Relaxed structures: amorphous Ge31As22S26Se21

A learned potential made each cell by melting and quenching, and DFT then relaxed it at 0 K.

A cell of the glass, with its volume free (22 As, 31 Ge, 26 S and 21 Se atoms), relaxed in r2SCAN+rVV10:
100
Lattice="13.8094 0 0 0 13.8094 0 0 0 13.8094" pbc="T T T"
As 4.694 4.745 0.119
S 9.736 9.911 0.075
S 10.779 6.505 0.185
Ge 13.151 0.091 0.275
As 7.112 0.057 0.531
Se 13.154 9.365 0.714
As 4.597 0.38 0.823
As 1.364 3.081 1.14
As 7.648 2.402 1.284
Ge 5.188 2.714 1.531
S 4.687 6.244 1.828
Ge 6.869 6.579 1.821
As 10.802 3.296 2.061
Ge 11.015 9.82 2.087
Ge 10.853 7.216 2.294
Ge 10.353 13.333 2.344
S 13.192 6.264 2.391
Ge 13.193 3.943 2.544
Se 13.701 0.352 2.554
Se 4.383 10.261 2.743
As 7.887 13.028 2.715
Se 7.565 8.584 2.84
Ge 1.644 7.029 3.038
S 7.645 4.941 3.159
As 4.45 13.73 3.222
Ge 12.345 12.005 3.258
Ge 9.879 5.207 3.367
As 7.939 1.579 3.63
S 4.419 3.298 3.57
As 2.817 11.901 3.622
As 2.812 1.671 3.714
S 0.816 9.077 3.654
As 10.468 1.568 3.755
As 5.84 10.976 4.55
Se 13.751 3.745 4.852
Ge 6.322 8.615 4.997
S 4.412 7.42 5.119
Ge 1.268 5.784 5.226
Ge 13.55 9.05 5.599
S 11.318 9.362 5.631
Ge 11.189 11.7 5.617
As 10.659 5.598 5.651
S 8.902 12.056 5.675
S 2.646 1.075 5.89
As 3.815 11.454 5.91
Se 6.317 4.195 6.274
S 2.79 4.56 6.35
As 4.576 0.021 6.406
Se 9.9 3.445 6.505
S 0.557 10.952 6.479
Ge 4.634 5.779 6.648
S 7.619 8.406 6.772
Se 0.292 7.194 6.937
Ge 8.864 6.552 7.118
S 13.34 1.501 7.35
S 7.93 0.922 7.63
Ge 8.235 12.494 7.757
Ge 11.755 2.885 7.951
As 11.684 12.362 8.054
Ge 7.896 4.475 8.197
S 6.376 11.302 8.186
S 10.436 7.666 8.326
As 13.413 10.611 8.513
As 3.76 0.31 8.75
Se 12.707 4.783 9.03
S 4.197 8.735 9.003
As 4.924 2.462 9.14
Ge 4.4 6.486 9.055
Se 9.79 11.674 9.321
Ge 13.036 0.395 9.429
S 1.22 11.995 9.42
As 7.331 1.851 9.645
Ge 5.403 12.631 9.75
Se 10.73 1.803 9.9
Se 2.347 5.672 9.961
S 6.136 5.696 10.261
Ge 9.837 7.3 10.401
Ge 11.423 3.933 10.809
Se 8.024 8.789 10.883
Se 1.146 2.046 11.029
Se 9.331 5.035 11.024
Se 7.054 13.717 11.028
Ge 3.708 9.335 11.084
Se 12.02 7.914 11.152
S 4.597 2.606 11.394
Se 12.232 11.492 11.397
Ge 2.708 3.847 11.473
S 1.518 9.174 11.643
Ge 0.784 11.311 11.553
Se 4.449 11.493 11.638
Ge 6.525 7.257 11.91
S 4.59 8.027 12.689
Ge 11.594 9.648 12.77
S 12.201 3.809 12.867
Ge 0.006 2.236 13.08
S 7.656 6.215 13.547
Se 1.311 12.557 13.473
As 2.257 4.97 13.63
Ge 13.035 6.784 13.676
Se 10.825 13.565 13.788

A cell of the glass, with its volume free (22 As, 31 Ge, 26 S and 21 Se atoms), relaxed in r2SCAN+rVV10:
100
Lattice="13.7046 0 0 0 13.7046 0 0 0 13.7046" pbc="T T T"
S 1.574 0.704 0.037
Ge 3.414 2.057 0.066
As 12.125 10.383 0.059
As 8.596 2.137 0.175
Ge 10.276 12.19 0.275
As 0.65 5.191 0.642
S 6.234 10.993 0.64
S 1.249 8.202 0.676
As 3.063 9.485 0.668
S 8.704 5.509 1.292
Se 9.357 8.979 1.251
As 1.642 11.446 1.328
S 4.158 5.332 1.791
As 7.181 0.896 1.856
As 9.809 3.611 1.873
As 13.591 9.813 2.031
S 10.864 13.372 2.182
S 3.648 1.767 2.309
Ge 7.4 10.011 2.257
Ge 9.708 7.046 2.597
Se 0.742 4.079 2.815
Se 6.086 8.13 2.916
Ge 3.083 3.791 3.011
Ge 3.85 9.054 3.019
Se 11.946 6.405 3.108
Ge 8.857 13.39 3.173
As 0.453 0.609 3.266
Ge 8.105 2.632 3.357
S 2.51 7.424 3.891
As 13.395 12.061 3.983
Se 8.172 11.297 4.121
S 6.646 4.049 4.223
S 3.8 10.862 4.361
Se 5.372 0.292 4.499
As 12.219 1.578 4.521
Se 8.838 7.141 4.791
S 8.964 1.189 4.879
Ge 5.315 2.57 5.242
S 3.413 3.789 5.207
As 1.903 0.724 5.33
As 11.529 13.006 5.315
Ge 11.024 6.363 5.352
Ge 1.691 8.092 5.831
S 13.43 9.213 5.861
As 1.172 12.127 6.019
S 10.821 4.295 6.327
Se 6.63 9.113 6.338
Ge 4.521 10.198 6.387
As 0.004 1.819 6.553
Se 0.669 6.045 6.664
Ge 6.033 13.574 6.763
As 12.43 7.557 7.078
As 8.316 12.801 7.313
As 13.051 13.243 7.319
S 3.205 8.627 7.352
Se 5.882 2.143 7.481
Se 7.338 5.35 7.541
Se 10.161 9.75 7.656
Se 4.444 12.083 7.806
Ge 7.869 10.443 7.875
Ge 9.513 4.691 8.111
S 2.819 4.08 8.656
S 2.039 0.68 8.768
S 11.366 1.286 9.239
Ge 1.373 5.921 9.219
Ge 7.725 7.186 9.16
Se 13.163 4.302 9.355
S 10.071 6.524 9.381
Se 1.574 11.067 9.386
Ge 9.797 2.799 9.72
Ge 8.291 13.344 9.736
Ge 11.047 9.658 9.937
Ge 4.83 4.445 9.989
S 7.852 1.798 10.217
Ge 13.244 8.22 10.175
Ge 7.167 9.893 10.197
S 12.021 11.67 10.246
Ge 2.002 2.495 10.254
As 2.65 12.952 10.415
Se 4.585 2.01 10.584
Ge 10.606 13.322 10.606
S 5.25 8.892 10.755
Se 6.561 12.209 10.96
S 7.249 5.965 11.16
As 1.392 9.672 11.328
Se 9.156 9.484 11.497
Ge 12.516 4.762 11.556
As 0.681 0.012 11.797
Se 10.252 3.884 11.85
S 3.728 5.754 11.886
Ge 9.518 6.434 11.867
Se 12.565 7.034 12.241
Ge 5.726 7.287 12.493
S 11.042 0.264 12.679
Ge 5.517 1.303 12.771
As 0.428 11.411 12.842
S 13.47 3.477 13.098
Ge 7.513 12.748 13.44
Se 6.577 3.393 13.525
Ge 2.995 4.582 13.702

A cell of the glass, with its volume free (22 As, 31 Ge, 26 S and 21 Se atoms), relaxed in r2SCAN+rVV10:
100
Lattice="13.8137 0 0 0 13.8137 0 0 0 13.8137" pbc="T T T"
Ge 2.92 2.699 0.019
Ge 7.518 9.371 0.332
S 5.763 10.704 0.638
As 11.868 12.724 0.609
As 11.97 1.402 0.663
S 2.533 9.645 0.723
S 7.046 7.347 1.081
Se 12.106 4.951 1.204
As 3.487 6.295 1.229
As 4.567 4.063 1.28
Se 9.417 10.344 1.326
S 2.246 1.127 1.58
Ge 9.955 4.053 1.739
Se 7.067 2.081 2.155
Ge 0.127 1.195 2.253
As 8.682 0.371 2.619
As 10.653 1.889 2.743
Se 11.726 8.246 2.888
S 8.98 5.507 3.118
S 4.904 13.138 3.097
Se 0.976 6.292 3.336
S 13.544 13.022 3.286
Ge 12.408 5.973 3.366
Ge 4.036 3.504 3.618
Ge 5.366 1.415 3.708
As 1.779 12.116 3.672
Se 13.724 2.765 4.274
S 4.966 6.722 4.335
S 4.514 9.96 4.267
Ge 1.777 4.288 4.428
As 5.893 4.709 4.773
Ge 10.448 5.211 4.818
As 0.848 10.078 4.765
Ge 5.235 11.943 4.985
Ge 8.144 0.087 5.121
Ge 11.157 8.959 5.056
S 9.974 3.124 5.418
Se 7.538 11.616 5.391
Se 11.243 11.283 5.478
S 9.044 8.368 5.643
As 2.185 13.722 5.556
S 6.391 1.378 5.712
Ge 2.987 9.383 5.813
Ge 3.638 6.967 6.136
Ge 11.922 2.284 6.388
S 12.584 7.883 6.416
Ge 13.452 11.319 6.495
As 1.923 5.224 6.686
As 9.318 6.395 6.662
S 9.749 0.234 6.768
As 4.055 12.84 6.941
S 0.388 13.433 6.861
As 5.727 4.376 7.257
As 3.453 3.462 7.482
Se 12.194 4.419 7.796
As 3.093 10.766 7.844
As 5.365 6.74 7.873
Ge 11.112 7.408 8.112
As 0.406 8.748 8.617
Ge 8.67 0.512 8.706
S 13.103 10.664 8.652
S 6.527 0.239 8.818
Ge 0.721 2.503 8.932
Se 9.699 9.202 8.999
Se 5.028 9.838 8.951
Se 8.971 2.749 9.649
S 3.886 6.619 9.591
Ge 11.338 3.244 9.652
Ge 3.44 4.416 9.77
Se 12.829 7.249 9.833
S 12.625 1.49 9.912
Se 2.51 1.139 10.108
Ge 1.897 12.612 10.233
S 9.555 13.06 10.287
S 8.36 5.948 10.406
S 1.27 4.324 10.477
Ge 6.888 12.687 10.766
Ge 9.044 8.028 10.936
S 1.792 9.396 10.889
Ge 4.01 10.058 11.119
Se 5.127 3.675 11.217
Se 4.088 12.409 11.448
S 11.672 4.47 11.498
Se 7.465 9.577 11.745
Ge 9.344 1.153 11.923
As 11.598 10.504 11.897
Ge 4.287 1.497 12.016
Ge 9.722 5.372 12.097
As 12.613 12.786 12.099
Se 7.039 0.657 12.536
S 0.983 12.487 12.637
S 10.284 7.438 12.726
Ge 0.946 4.059 12.914
Ge 1.132 10.198 12.911
Se 2.018 6.24 13.138
As 9.832 11.792 13.278
Ge 4.449 9.221 13.412
As 5.309 6.917 13.462
Se 8.542 3.971 13.604
Se 12.876 9.423 13.621

A cell of the glass, with its volume free (22 As, 31 Ge, 26 S and 21 Se atoms), relaxed in r2SCAN+rVV10:
100
Lattice="13.9045 0 0 0 13.9045 0 0 0 13.9045" pbc="T T T"
S 13.495 3.479 0.279
Ge 9.464 9.883 0.339
S 4.233 11.429 0.251
Se 9.541 2.224 0.35
S 12.602 0.347 0.52
S 5.766 1.645 0.488
Se 7.036 5.242 0.748
S 2.903 4.567 1.095
Ge 7.417 2.891 1.24
S 11.818 6.455 1.288
Ge 5.817 10.166 1.293
Ge 0.41 5.367 1.414
Ge 11.277 12.676 1.403
As 12.204 10.463 2.17
S 10.099 9.608 2.442
Ge 10.004 2.035 2.692
Ge 2.952 2.946 2.668
S 6.743 11.579 2.743
Ge 10.271 5.39 2.834
Se 4.815 8.623 2.785
As 3.641 0.575 2.943
Se 0.526 8.13 3.032
As 1.343 13.475 3.181
S 11.55 3.48 3.303
As 2.372 11.222 3.271
Se 10.501 13.737 3.394
Se 7.823 2.608 3.524
S 0.935 3.009 3.697
Se 4.63 3.656 4.227
As 1.465 6.287 4.234
Ge 5.473 10.407 4.207
Se 12.559 11.149 4.426
Se 11.484 6.886 4.632
Ge 0.742 9.906 4.606
S 3.78 11.617 4.995
As 4.09 1.521 5.205
S 0.94 13.715 5.391
Ge 1.638 1.947 5.557
As 3.058 7.483 5.687
Ge 13.426 5.638 5.815
As 9.454 6.598 5.93
S 6.524 9.486 5.903
Se 9.005 4.248 6.23
As 12.142 1.861 6.474
As 1.559 9.085 6.834
S 8.557 12.373 6.847
As 2.852 5.357 6.977
Se 11.316 9.86 7.24
As 0.261 3.095 7.296
Ge 6.855 11.072 7.442
As 13.702 7.518 7.527
S 6.123 6.41 7.622
Ge 10.638 3.337 7.752
Se 4.938 12.475 7.831
As 12.751 13.657 7.761
Se 5.987 2.151 8.114
Ge 10.024 6.68 8.339
Ge 10.004 11.535 8.337
S 11.565 5.089 8.781
As 4.462 5.471 8.843
As 1.255 5.995 8.783
Ge 0.262 1.296 9.024
Ge 7.769 5.864 9.036
S 7.241 9.535 9.046
Se 2.448 0.346 9.16
Ge 6.039 0.102 9.322
S 9.461 2.171 9.282
As 11.075 8.673 9.334
Ge 7.613 3.399 9.35
As 11.053 13.402 9.496
As 3.117 7.35 9.765
S 0.22 11.278 9.858
As 9.11 10.128 10.134
S 7.758 12.952 10.187
Ge 1.942 12.486 10.635
Se 3.722 10.823 10.669
As 12.722 1.954 10.938
Se 6.955 6.826 11.092
As 12.294 11.874 11.052
S 5.016 0.278 11.394
S 2.185 3.449 11.366
S 6.832 3.257 11.496
Se 13.22 6.155 11.628
Ge 6.044 11.994 11.729
S 10.003 4.898 12.027
Ge 0.144 3.658 12.099
Ge 3.113 6.45 12.079
Ge 13.253 13.836 12.299
Ge 7.813 5.111 12.446
Ge 7.121 0.977 12.61
Se 10.872 8.787 12.61
S 1.508 13.272 12.676
Ge 3.919 4.148 12.852
Ge 3.184 9.865 12.89
Ge 11.231 6.474 13.079
S 4.393 8.048 13.125
Ge 1.006 6.955 13.305
Se 0.897 9.423 13.336
Se 9.614 12.181 13.645
Se 7.322 9.084 13.69

A cell of the glass, with its volume free (22 As, 31 Ge, 26 S and 21 Se atoms), relaxed in r2SCAN+rVV10:
100
Lattice="13.7254 0 0 0 13.7254 0 0 0 13.7254" pbc="T T T"
S 7.581 6.14 0.198
Ge 9.688 6.846 0.257
Ge 13.189 0.68 0.366
Ge 1.897 8.633 0.476
S 0.488 6.584 0.901
As 11.008 1.674 1.047
S 6.195 13.242 1.287
Se 13.483 9.952 1.498
As 10.029 13.147 1.492
Ge 4.356 6.914 1.747
As 3.581 10.668 1.798
Se 7.908 2.822 1.862
As 1.307 0.219 2.002
Ge 6.783 7.308 1.979
Se 7.501 9.663 2.319
Ge 7.937 0.49 2.386
Se 13.706 3.73 2.407
Se 10.776 7.301 2.36
Ge 1.377 11.473 2.452
Se 4.354 4.702 2.655
As 3.02 8.557 2.955
Ge 0.374 8.344 3.29
Ge 0.063 1.63 3.569
S 7.472 6.057 3.713
Ge 5.056 11.787 3.8
Se 11.502 1.143 4.077
Ge 9.146 7.433 4.159
S 0.819 10.524 4.497
Ge 0.461 4.453 4.603
As 8.244 9.634 4.629
Ge 7.286 0.841 4.819
S 5.434 2.054 4.806
S 1.922 6.122 4.807
Se 10.619 10.323 4.921
Se 3.095 13.19 4.876
As 3.799 4.85 5.016
S 1.177 2.438 5.379
S 12.284 5.238 5.43
S 4.596 10.045 5.37
Ge 2.689 11.028 5.757
Se 5.177 6.609 5.991
S 6.543 12.818 6.006
Ge 11.818 0.525 6.341
Se 9.65 6.908 6.418
Ge 4.806 0.632 6.621
Se 13.403 12.567 6.681
Ge 8.6 1.54 6.787
S 9.65 3.501 6.765
Ge 10.787 8.941 6.901
S 9.889 13.429 7
Ge 12.954 6.01 7.433
S 12.939 8.333 7.385
As 12.842 2.247 7.767
As 3.723 7.382 7.798
Se 1.939 10.509 7.933
Se 1.338 5.141 8.032
As 0.886 0.428 8.114
As 5.546 4.283 8.298
As 5.713 8.79 8.488
As 7.489 5.811 8.608
Se 7.264 1.068 8.719
Ge 10.244 3.697 8.948
S 11.532 5.58 9.114
Ge 9.815 10.023 9.073
S 8.046 11.407 9.079
As 3.564 11.895 9.052
S 11.417 1.874 9.511
As 4.194 5.803 9.716
Se 11.625 11.488 9.726
As 6.523 2.871 10.098
Ge 0.524 3.817 10.075
S 2.641 2.589 10.175
S 0.18 13.555 10.158
As 6.243 7.151 10.281
S 9.439 8.139 10.274
As 4.583 9.993 10.313
As 8.451 4.434 10.437
Ge 1.782 12.091 10.768
Ge 12.665 8.956 10.908
Ge 6.658 11.183 10.875
S 5.835 13.297 11.243
Se 1.216 9.832 11.38
S 1.084 5.818 11.468
Ge 11.123 11.981 12.044
Ge 2.443 1.638 12.175
Ge 9.331 8.787 12.427
As 10.002 1.708 12.473
Ge 13.078 6.871 12.602
Se 2.7 13.054 12.744
S 0.399 2.347 12.872
Se 11.131 5.338 12.862
S 11.273 9.861 12.886
Se 7.49 10.22 12.917
As 9.137 13.162 12.854
S 13.099 12.468 12.975
Ge 6.108 0.817 13.16
As 7.804 2.69 13.214
S 3.904 6.782 13.297
Se 4.275 2.401 13.514
Ge 2.155 5.111 13.523

A cell of the glass, with its volume free (22 As, 31 Ge, 26 S and 21 Se atoms), relaxed in r2SCAN+rVV10:
100
Lattice="13.8574 0 0 0 13.8574 0 0 0 13.8574" pbc="T T T"
S 4.036 4.922 0.096
Ge 1.21 0.492 0.173
As 12.994 3.564 0.526
As 4.093 8.743 0.489
Ge 5.175 0.657 0.714
S 6.75 2.248 0.776
S 7.434 5.595 0.77
Ge 4.11 11.291 0.77
S 1.282 3 0.936
Se 13.305 7.228 1.279
As 9.057 10.66 1.681
Ge 1.046 11.292 1.806
As 12.291 1.702 1.922
S 12.694 10.988 1.923
As 10.028 2.575 2.061
As 10.257 5.036 2.398
Ge 12.701 5.187 2.375
Se 5.511 8.444 2.502
Ge 12.354 8.882 2.705
Ge 6.48 6.063 2.755
As 9.912 8.664 2.825
As 6.862 10.612 2.811
S 1.679 13.197 2.756
S 4.768 0.523 2.869
S 2.005 9.614 2.892
As 10.02 12.588 2.933
Ge 3.473 3.217 3.179
Ge 3.792 12.246 3.179
S 5.363 4.568 3.872
As 8.029 13.774 3.895
As 13.538 2.105 4.055
Se 1.987 5.379 4.157
Ge 9.644 1.758 4.344
S 7.809 6.713 4.47
As 13.565 4.587 4.595
Ge 9.468 5.162 4.703
S 13.043 8.565 4.805
Ge 0.98 9.972 4.887
As 7.341 10.103 5.138
As 9.714 9.39 5.159
As 10.517 11.716 5.214
Se 11.752 1.357 5.45
S 3.34 2.393 5.43
Se 0.206 12.107 5.417
S 8.485 3.33 5.477
Se 4.674 12.557 5.788
As 8.153 12.346 5.946
Ge 2.964 4.433 6.184
S 10.933 6.022 6.212
As 2.47 8.921 6.453
Se 4.894 5.447 7.095
As 4.03 10.738 7.294
Se 6.391 1.819 7.419
Ge 13.652 11.583 7.796
Ge 4.947 13.814 7.817
As 0.465 9.11 7.913
Se 7.785 6.293 8.013
Se 1.582 4.821 8.116
Ge 10.038 5.605 8.223
Ge 2.175 12.089 8.371
Se 9.765 0.077 8.503
S 2.909 0.386 8.556
Se 13.229 1.409 8.586
S 10.144 3.496 8.918
S 3.891 8.378 9.113
Ge 7.516 0.716 9.173
Ge 3.758 5.165 9.212
S 9.189 10.129 9.224
S 6.22 12.774 9.398
S 10.957 6.953 9.752
Ge 1.93 9.239 9.858
Ge 9.973 12.086 9.931
Ge 1.093 2.631 9.982
S 4.472 3.262 10.251
As 7.156 6.169 10.278
S 2.357 11.307 10.524
Ge 12.688 0.534 10.659
Se 12.227 12.004 10.795
Ge 11.24 3.597 10.908
Se 13.402 4.436 10.946
Ge 3.798 7.055 10.923
Ge 6.49 3.859 11.081
Se 7.664 1.808 11.277
Ge 9.411 6.504 11.313
Ge 8.155 9.925 11.251
Se 5.81 9.955 11.265
S 0.817 0.668 11.589
Se 1.628 7.725 11.702
S 11.059 1.527 11.804
Se 8.705 12.21 11.973
S 10.012 4.689 12.483
As 5.62 7.938 12.528
Se 11.328 9.3 12.546
Ge 2.499 3.551 12.756
As 9.165 8.388 12.919
Se 3.485 1.174 12.958
Ge 10.985 11.652 13.264
Se 1.894 11.412 13.463
Ge 6.061 4.115 13.558
S 5.763 12.543 13.636
